Relaxed structures from a DFT study of the surface groups on GaN(0001), with H on three in four of the top Ga atoms

They can include metastable forms, forms that only their symmetry keeps from distorting, and reference structures, such as a clean host or a free molecule. Many lattices were held, and may come from another functional. Learned potentials proposed many of the starting structures, and made any amorphous part.

A slab (48 Ga, 18 H and 48 N atoms), relaxed in r2SCAN+rVV10 with the first 57 atoms held:
114
Lattice="11.0056 0 0 -5.5028 9.5311 0 0 0 21" pbc="T T F"
H 1.828 0.011 4.75
H -0.904 1.589 4.75
H 1.828 3.166 4.75
H 7.331 3.188 4.75
H 4.598 4.766 4.75
H 7.331 6.343 4.75
H 1.828 6.365 4.75
H -0.904 7.943 4.75
H 1.828 9.52 4.75
N 4.586 1.589 5.703
N -0.917 4.766 5.703
N 4.586 7.943 5.703
N 7.339 0.003 5.77
N 10.085 1.589 5.77
N 1.836 3.18 5.77
N 7.339 3.174 5.77
N 4.582 4.766 5.77
N -3.667 6.357 5.77
N 1.836 6.351 5.77
N -0.921 7.943 5.77
N -3.667 9.528 5.77
Ga 3.708 0.068 6.353
Ga 0.917 1.589 6.39
Ga 6.341 1.589 6.353
Ga 3.708 3.109 6.353
Ga -1.795 3.245 6.353
Ga 0.839 4.766 6.353
Ga 6.42 4.766 6.39
Ga -1.795 6.286 6.353
Ga 3.708 6.422 6.353
Ga 0.917 7.943 6.39
Ga 6.341 7.943 6.353
Ga 3.708 9.463 6.353
N 3.668 0 8.309
N 9.171 0 8.309
N 0.917 1.589 8.309
N 6.42 1.589 8.309
N -1.834 3.177 8.309
N 3.669 3.177 8.309
N 0.917 4.766 8.309
N 6.42 4.766 8.309
N -1.834 6.354 8.309
N 3.669 6.354 8.309
N -4.586 7.943 8.309
N 0.917 7.943 8.309
Ga 1.834 0 8.947
Ga 7.337 0 8.947
Ga -0.917 1.589 8.947
Ga 4.586 1.589 8.947
Ga 1.834 3.177 8.947
Ga 7.337 3.177 8.947
Ga -0.917 4.766 8.947
Ga 4.586 4.766 8.947
Ga -3.668 6.354 8.947
Ga 1.834 6.354 8.947
Ga -0.917 7.943 8.947
Ga 4.586 7.943 8.947
N 1.83 0.006 10.886
N -0.91 1.588 10.886
N 4.586 1.589 10.916
N 1.83 3.17 10.886
N 7.334 3.184 10.886
N -0.917 4.766 10.916
N 4.593 4.766 10.886
N 7.334 6.347 10.886
N 1.83 6.361 10.886
N -0.91 7.943 10.886
N 4.586 7.942 10.916
N 1.83 9.525 10.886
Ga 9.157 0.024 11.533
Ga 6.447 1.589 11.533
Ga 3.655 3.201 11.533
Ga 9.158 3.153 11.533
Ga 0.944 4.766 11.533
Ga 3.655 6.33 11.533
Ga -1.848 6.378 11.533
Ga -4.558 7.942 11.533
Ga -1.848 9.508 11.533
Ga 0.917 1.588 11.585
Ga 6.42 4.766 11.584
Ga 0.917 7.943 11.585
N 9.158 0.023 13.495
N 0.917 1.588 13.496
N 6.447 1.589 13.494
N 3.655 3.2 13.494
N 9.158 3.154 13.494
N 0.944 4.766 13.495
N 6.42 4.766 13.496
N 3.655 6.331 13.494
N -1.848 6.377 13.494
N -4.559 7.943 13.494
N 0.917 7.943 13.496
N -1.848 9.508 13.495
Ga 4.586 1.588 13.771
Ga -0.917 4.766 13.771
Ga 4.585 7.942 13.771
Ga 1.822 0.021 14.258
Ga -0.892 1.589 14.258
Ga 1.822 3.155 14.258
Ga 7.325 3.198 14.258
Ga 4.611 4.765 14.258
Ga 7.325 6.333 14.258
Ga 1.822 6.376 14.258
Ga -0.892 7.942 14.258
Ga 1.822 9.51 14.258
H 7.34 0.007 15.806
H 10.081 1.589 15.806
H 1.838 3.183 15.806
H 7.341 3.171 15.806
H 4.579 4.765 15.806
H 1.838 6.348 15.806
H -3.665 6.36 15.806
H -0.924 7.942 15.806
H -3.666 9.525 15.806

A slab (48 Ga, 18 H and 48 N atoms), relaxed in rev-vdW-DF2 with the first 57 atoms held:
114
Lattice="11.0056 0 0 -5.5028 9.5311 0 0 0 21" pbc="T T F"
H 1.828 0.011 4.75
H -0.904 1.589 4.75
H 1.828 3.166 4.75
H 7.331 3.188 4.75
H 4.598 4.766 4.75
H 7.331 6.343 4.75
H 1.828 6.365 4.75
H -0.904 7.943 4.75
H 1.828 9.52 4.75
N 4.586 1.589 5.703
N -0.917 4.766 5.703
N 4.586 7.943 5.703
N 7.339 0.003 5.77
N 10.085 1.589 5.77
N 1.836 3.18 5.77
N 7.339 3.174 5.77
N 4.582 4.766 5.77
N -3.667 6.357 5.77
N 1.836 6.351 5.77
N -0.921 7.943 5.77
N -3.667 9.528 5.77
Ga 3.708 0.068 6.353
Ga 0.917 1.589 6.39
Ga 6.341 1.589 6.353
Ga 3.708 3.109 6.353
Ga -1.795 3.245 6.353
Ga 0.839 4.766 6.353
Ga 6.42 4.766 6.39
Ga -1.795 6.286 6.353
Ga 3.708 6.422 6.353
Ga 0.917 7.943 6.39
Ga 6.341 7.943 6.353
Ga 3.708 9.463 6.353
N 3.668 0 8.309
N 9.171 0 8.309
N 0.917 1.589 8.309
N 6.42 1.589 8.309
N -1.834 3.177 8.309
N 3.669 3.177 8.309
N 0.917 4.766 8.309
N 6.42 4.766 8.309
N -1.834 6.354 8.309
N 3.669 6.354 8.309
N -4.586 7.943 8.309
N 0.917 7.943 8.309
Ga 1.834 0 8.947
Ga 7.337 0 8.947
Ga -0.917 1.589 8.947
Ga 4.586 1.589 8.947
Ga 1.834 3.177 8.947
Ga 7.337 3.177 8.947
Ga -0.917 4.766 8.947
Ga 4.586 4.766 8.947
Ga -3.668 6.354 8.947
Ga 1.834 6.354 8.947
Ga -0.917 7.943 8.947
Ga 4.586 7.943 8.947
N 1.83 0.007 10.899
N -0.909 1.588 10.899
N 4.586 1.588 10.929
N 1.83 3.17 10.899
N 7.333 3.184 10.899
N -0.917 4.766 10.929
N 4.594 4.766 10.899
N 7.333 6.347 10.899
N 1.83 6.361 10.899
N -0.909 7.943 10.899
N 4.586 7.943 10.929
N 1.83 9.524 10.899
Ga 9.158 0.023 11.56
Ga 0.917 1.588 11.614
Ga 6.447 1.589 11.56
Ga 3.655 3.2 11.56
Ga 9.158 3.154 11.56
Ga 0.944 4.766 11.56
Ga 6.42 4.766 11.614
Ga 3.655 6.331 11.56
Ga -1.848 6.378 11.56
Ga -4.559 7.942 11.56
Ga 0.917 7.943 11.614
Ga -1.848 9.508 11.56
N 9.156 0.026 13.535
N 0.917 1.589 13.537
N 6.451 1.589 13.534
N 3.653 3.204 13.534
N 9.156 3.15 13.534
N 0.948 4.766 13.534
N 6.42 4.766 13.536
N 3.653 6.327 13.534
N -1.849 6.381 13.534
N -4.555 7.942 13.534
N 0.917 7.943 13.536
N -1.85 9.505 13.535
Ga 4.585 1.589 13.82
Ga -0.917 4.766 13.821
Ga 4.585 7.942 13.82
Ga 1.821 0.022 14.312
Ga -0.892 1.588 14.312
Ga 1.821 3.155 14.312
Ga 7.325 3.199 14.312
Ga 4.611 4.766 14.312
Ga 7.325 6.332 14.312
Ga 1.821 6.376 14.312
Ga -0.892 7.943 14.312
Ga 1.821 9.509 14.312
H 7.34 0.006 15.87
H 10.081 1.588 15.87
H 1.838 3.183 15.87
H 7.341 3.171 15.87
H 4.579 4.765 15.87
H 1.838 6.348 15.87
H -3.665 6.36 15.87
H -0.924 7.943 15.87
H -3.666 9.525 15.87

A slab (48 Ga, 18 H and 48 N atoms), relaxed in PBEsol with the first 57 atoms held:
114
Lattice="11.0056 0 0 -5.5028 9.5311 0 0 0 21" pbc="T T F"
H 1.828 0.011 4.75
H -0.904 1.589 4.75
H 1.828 3.166 4.75
H 7.331 3.188 4.75
H 4.598 4.766 4.75
H 7.331 6.343 4.75
H 1.828 6.365 4.75
H -0.904 7.943 4.75
H 1.828 9.52 4.75
N 4.586 1.589 5.703
N -0.917 4.766 5.703
N 4.586 7.943 5.703
N 7.339 0.003 5.77
N 10.085 1.589 5.77
N 1.836 3.18 5.77
N 7.339 3.174 5.77
N 4.582 4.766 5.77
N -3.667 6.357 5.77
N 1.836 6.351 5.77
N -0.921 7.943 5.77
N -3.667 9.528 5.77
Ga 3.708 0.068 6.353
Ga 0.917 1.589 6.39
Ga 6.341 1.589 6.353
Ga 3.708 3.109 6.353
Ga -1.795 3.245 6.353
Ga 0.839 4.766 6.353
Ga 6.42 4.766 6.39
Ga -1.795 6.286 6.353
Ga 3.708 6.422 6.353
Ga 0.917 7.943 6.39
Ga 6.341 7.943 6.353
Ga 3.708 9.463 6.353
N 3.668 0 8.309
N 9.171 0 8.309
N 0.917 1.589 8.309
N 6.42 1.589 8.309
N -1.834 3.177 8.309
N 3.669 3.177 8.309
N 0.917 4.766 8.309
N 6.42 4.766 8.309
N -1.834 6.354 8.309
N 3.669 6.354 8.309
N -4.586 7.943 8.309
N 0.917 7.943 8.309
Ga 1.834 0 8.947
Ga 7.337 0 8.947
Ga -0.917 1.589 8.947
Ga 4.586 1.589 8.947
Ga 1.834 3.177 8.947
Ga 7.337 3.177 8.947
Ga -0.917 4.766 8.947
Ga 4.586 4.766 8.947
Ga -3.668 6.354 8.947
Ga 1.834 6.354 8.947
Ga -0.917 7.943 8.947
Ga 4.586 7.943 8.947
N 1.83 0.006 10.887
N -0.909 1.588 10.887
N 4.585 1.589 10.916
N 1.83 3.17 10.887
N 7.333 3.184 10.887
N -0.917 4.766 10.916
N 4.594 4.766 10.887
N 7.333 6.347 10.887
N 1.83 6.361 10.887
N -0.909 7.943 10.887
N 4.585 7.942 10.916
N 1.83 9.525 10.887
Ga 9.157 0.024 11.535
Ga 6.448 1.589 11.534
Ga 3.654 3.201 11.534
Ga 9.158 3.153 11.535
Ga 0.945 4.766 11.534
Ga 3.654 6.33 11.534
Ga -1.848 6.378 11.535
Ga -4.558 7.942 11.535
Ga -1.849 9.507 11.535
Ga 0.917 1.588 11.587
Ga 6.42 4.766 11.586
Ga 0.917 7.943 11.586
N 9.158 0.024 13.497
N 0.917 1.588 13.497
N 6.447 1.589 13.497
N 3.655 3.201 13.497
N 9.158 3.154 13.497
N 0.944 4.766 13.497
N 6.42 4.766 13.497
N 3.655 6.331 13.497
N -1.848 6.378 13.497
N -4.559 7.943 13.497
N 0.917 7.943 13.497
N -1.848 9.508 13.497
Ga 4.586 1.589 13.763
Ga -0.917 4.766 13.763
Ga 4.585 7.943 13.763
Ga 1.821 0.022 14.258
Ga -0.892 1.589 14.258
Ga 1.821 3.155 14.257
Ga 7.324 3.199 14.258
Ga 4.611 4.766 14.257
Ga 7.324 6.332 14.258
Ga 1.821 6.376 14.257
Ga -0.892 7.943 14.258
Ga 1.821 9.509 14.258
H 7.341 0.008 15.811
H 10.08 1.589 15.811
H 1.838 3.184 15.81
H 7.341 3.169 15.811
H 4.577 4.765 15.81
H 1.838 6.347 15.811
H -3.664 6.362 15.811
H -0.926 7.942 15.811
H -3.664 9.523 15.811
